Relaxed structures: Fm-3m Ni(111) on P63/mmc Ru(0001)

4 cells of Ni(111) on 3 of Ru(0001), with [1-10] along [1-100]; the film is strained by −4.7% and −4.7% in the plane and +5.2% along its normal. The learned potential PET-MAD placed the film on the substrate, for up to three pairs of terminations. DFT then relaxed up to 6 Å on each side of the interface, with the rest of the substrate held and the rest of the film rigid, and the same atoms of each slab alone.

The strained slab of Fm-3m Ni(111) alone (Ni24), relaxed in r2SCAN+rVV10:
24
Lattice="0 4.6751 0 -4.0487 -2.3375 0 0 0 24" pbc="T T F"
Ni -3.361 -0.372 6.88
Ni -1.337 0.796 6.88
Ni -3.361 1.965 6.88
Ni -1.337 3.134 6.88
Ni -2.69 -1.548 8.925
Ni -0.666 -0.379 8.925
Ni -2.69 0.789 8.925
Ni -0.666 1.958 8.925
Ni -4.035 -1.54 10.988
Ni -2.01 -0.371 10.988
Ni -4.035 0.798 10.988
Ni -2.01 1.966 10.988
Ni -3.36 -0.371 13.053
Ni -1.336 0.798 13.053
Ni -3.36 1.966 13.053
Ni -1.336 3.135 13.053
Ni -2.685 -1.54 15.16
Ni -0.661 -0.371 15.16
Ni -2.685 0.798 15.16
Ni -0.661 1.966 15.16
Ni -4.035 -1.54 17.266
Ni -2.01 -0.371 17.266
Ni -4.035 0.798 17.266
Ni -2.01 1.966 17.266
